Relaxed surfaces of BRh (P63/mmc)

Miller indices refer to the conventional cell with roughly a = 3.3 Å, c = 4.2 Å. A slab's termination, or an adsorbate's site, needn't be the most stable one. Unless it was free, the lattice is the bulk crystal's, which may come from another functional.

A (10-12) slab (10 B and 10 Rh atoms), relaxed in RPBE:
20
Lattice="3.3918 0 0 0 7.2071 0 0 0 21.7133" pbc="T T F"
Rh 1.696 6.878 7.312
B 0 1.05 7.465
B 1.696 4.711 7.607
Rh 1.696 2.534 7.706
Rh 0 4.53 8.785
B 0 2.324 9.008
B 1.696 5.986 9.178
Rh 0 0.174 9.464
Rh 1.696 2.233 10.595
B 1.696 0.024 10.857
B 0 3.627 10.857
Rh 1.696 5.022 11.119
Rh 0 7.081 12.25
B 1.696 1.269 12.535
B 0 4.931 12.705
Rh 0 2.725 12.928
Rh 1.696 4.721 14.007
B 1.696 2.544 14.106
B 0 6.205 14.248
Rh 1.696 0.377 14.401

A (10-12) slab with O added as an adsorbate (20 B, 1 O and 20 Rh atoms), relaxed in RPBE with the first 24 atoms held:
41
Lattice="6.7836 0 0 0 7.2071 0 0 0 21.7133" pbc="T T F"
Rh 1.696 6.878 6.062
Rh 5.088 6.878 6.062
B 0 1.05 6.215
B 3.392 1.05 6.215
B 1.696 4.711 6.357
B 5.088 4.711 6.357
Rh 1.696 2.534 6.456
Rh 5.088 2.534 6.456
Rh 0 4.53 7.535
Rh 3.392 4.53 7.535
B 0 2.324 7.758
B 3.392 2.324 7.758
B 1.696 5.986 7.928
B 5.088 5.986 7.928
Rh 0 0.174 8.214
Rh 3.392 0.174 8.214
Rh 1.696 2.233 9.345
Rh 5.088 2.233 9.345
B 1.696 0.024 9.607
B 5.088 0.024 9.607
B 0 3.627 9.607
B 3.392 3.627 9.607
Rh 1.696 5.022 9.869
Rh 5.088 5.022 9.869
Rh 0.01 7.109 10.99
Rh 3.383 7.11 10.99
B 5.088 1.32 11.311
B 1.696 1.295 11.389
B 3.403 4.94 11.445
B 6.774 4.94 11.447
Rh 0.049 2.734 11.651
Rh 3.343 2.734 11.654
Rh 5.088 4.694 12.739
Rh 1.698 4.828 12.722
B 5.089 2.551 12.784
B 3.397 6.245 12.992
B 6.779 6.244 12.991
Rh 5.088 0.354 13.142
Rh 1.696 0.297 13.24
B 1.704 2.878 13.422
O 1.697 2.136 14.468

A (10-12) slab with O added as an adsorbate (20 B, 1 O and 20 Rh atoms), relaxed in RPBE with the first 24 atoms held:
41
Lattice="6.7836 0 0 0 7.2071 0 0 0 21.7133" pbc="T T F"
Rh 1.696 6.878 6.062
Rh 5.088 6.878 6.062
B 0 1.05 6.215
B 3.392 1.05 6.215
B 1.696 4.711 6.357
B 5.088 4.711 6.357
Rh 1.696 2.534 6.456
Rh 5.088 2.534 6.456
Rh 0 4.53 7.535
Rh 3.392 4.53 7.535
B 0 2.324 7.758
B 3.392 2.324 7.758
B 1.696 5.986 7.928
B 5.088 5.986 7.928
Rh 0 0.174 8.214
Rh 3.392 0.174 8.214
Rh 1.696 2.233 9.345
Rh 5.088 2.233 9.345
B 1.696 0.024 9.607
B 5.088 0.024 9.607
B 0 3.627 9.607
B 3.392 3.627 9.607
Rh 1.696 5.022 9.869
Rh 5.088 5.022 9.869
Rh 0 7.095 10.981
Rh 3.392 7.032 11.061
B 1.71 1.255 11.261
B 5.074 1.255 11.261
B 0 4.949 11.438
B 3.392 4.909 11.395
Rh 0 2.737 11.648
Rh 3.392 2.728 11.662
Rh 1.659 4.758 12.709
Rh 5.125 4.758 12.709
B 1.672 2.645 12.876
B 5.112 2.645 12.876
B 0 6.28 12.972
Rh 1.625 0.538 13.18
Rh 5.159 0.538 13.18
B 3.392 6.484 13.537
O 3.392 5.505 14.393

A (10-12) slab with OH added as an adsorbate (20 B, 1 H, 1 O and 20 Rh atoms), relaxed in RPBE with the first 24 atoms held:
42
Lattice="6.7836 0 0 0 7.2071 0 0 0 21.7133" pbc="T T F"
Rh 1.696 6.878 6.062
Rh 5.088 6.878 6.062
B 0 1.05 6.215
B 3.392 1.05 6.215
B 1.696 4.711 6.357
B 5.088 4.711 6.357
Rh 1.696 2.534 6.456
Rh 5.088 2.534 6.456
Rh 0 4.53 7.535
Rh 3.392 4.53 7.535
B 0 2.324 7.758
B 3.392 2.324 7.758
B 1.696 5.986 7.928
B 5.088 5.986 7.928
Rh 0 0.174 8.214
Rh 3.392 0.174 8.214
Rh 1.696 2.233 9.345
Rh 5.088 2.233 9.345
B 1.696 0.024 9.607
B 5.088 0.024 9.607
B 0 3.627 9.607
B 3.392 3.627 9.607
Rh 1.696 5.022 9.869
Rh 5.088 5.022 9.869
Rh 3.404 7.092 10.975
Rh 6.773 7.091 10.978
B 1.694 1.254 11.296
B 5.089 1.323 11.308
B 3.404 4.932 11.444
B 6.774 4.933 11.446
Rh 0.062 2.717 11.717
Rh 3.327 2.713 11.733
Rh 5.09 4.711 12.737
Rh 1.695 4.819 12.708
B 5.089 2.553 12.828
B 3.398 6.254 12.987
B 6.78 6.257 12.996
Rh 1.702 0.338 13.13
Rh 5.088 0.372 13.133
B 1.72 2.775 13.279
O 1.722 2.52 14.654
H 0.856 2.71 15.058

A (10-12) slab with OH added as an adsorbate (20 B, 1 H, 1 O and 20 Rh atoms), relaxed in RPBE with the first 24 atoms held:
42
Lattice="6.7836 0 0 0 7.2071 0 0 0 21.7133" pbc="T T F"
Rh 1.696 6.878 6.062
Rh 5.088 6.878 6.062
B 0 1.05 6.215
B 3.392 1.05 6.215
B 1.696 4.711 6.357
B 5.088 4.711 6.357
Rh 1.696 2.534 6.456
Rh 5.088 2.534 6.456
Rh 0 4.53 7.535
Rh 3.392 4.53 7.535
B 0 2.324 7.758
B 3.392 2.324 7.758
B 1.696 5.986 7.928
B 5.088 5.986 7.928
Rh 0 0.174 8.214
Rh 3.392 0.174 8.214
Rh 1.696 2.233 9.345
Rh 5.088 2.233 9.345
B 1.696 0.024 9.607
B 5.088 0.024 9.607
B 0 3.627 9.607
B 3.392 3.627 9.607
Rh 1.696 5.022 9.869
Rh 5.088 5.022 9.869
Rh 3.409 7.095 10.975
Rh 6.767 7.095 10.975
B 1.696 1.249 11.265
B 5.088 1.339 11.317
B 3.401 4.932 11.448
B 6.775 4.932 11.448
Rh 0.077 2.717 11.735
Rh 3.315 2.717 11.735
Rh 5.088 4.717 12.731
Rh 1.696 4.839 12.718
B 5.088 2.564 12.822
B 3.394 6.269 12.989
B 6.781 6.269 12.989
Rh 1.696 0.382 13.105
Rh 5.088 0.381 13.136
B 1.696 2.809 13.38
O 1.696 2.618 14.748
H 1.696 3.44 15.272

A (10-12) slab (20 B and 20 Rh atoms), relaxed in RPBE with the first 24 atoms held:
40
Lattice="6.7836 0 0 0 7.2071 0 0 0 21.7133" pbc="T T F"
Rh 1.696 6.878 6.062
Rh 5.088 6.878 6.062
B 0 1.05 6.215
B 3.392 1.05 6.215
B 1.696 4.711 6.357
B 5.088 4.711 6.357
Rh 1.696 2.534 6.456
Rh 5.088 2.534 6.456
Rh 0 4.53 7.535
Rh 3.392 4.53 7.535
B 0 2.324 7.758
B 3.392 2.324 7.758
B 1.696 5.986 7.928
B 5.088 5.986 7.928
Rh 0 0.174 8.214
Rh 3.392 0.174 8.214
Rh 1.696 2.233 9.345
Rh 5.088 2.233 9.345
B 1.696 0.024 9.607
B 5.088 0.024 9.607
B 0 3.627 9.607
B 3.392 3.627 9.607
Rh 1.696 5.022 9.869
Rh 5.088 5.022 9.869
Rh 0 7.082 10.998
Rh 3.392 7.082 10.998
B 1.696 1.267 11.283
B 5.088 1.269 11.284
B 0 4.928 11.452
B 3.392 4.929 11.452
Rh 0 2.723 11.675
Rh 3.392 2.723 11.675
Rh 1.696 4.717 12.753
Rh 5.088 4.718 12.753
B 1.696 2.537 12.852
B 5.088 2.542 12.854
B 0 6.201 12.995
B 3.391 6.201 12.995
Rh 1.696 0.37 13.15
Rh 5.088 0.373 13.15
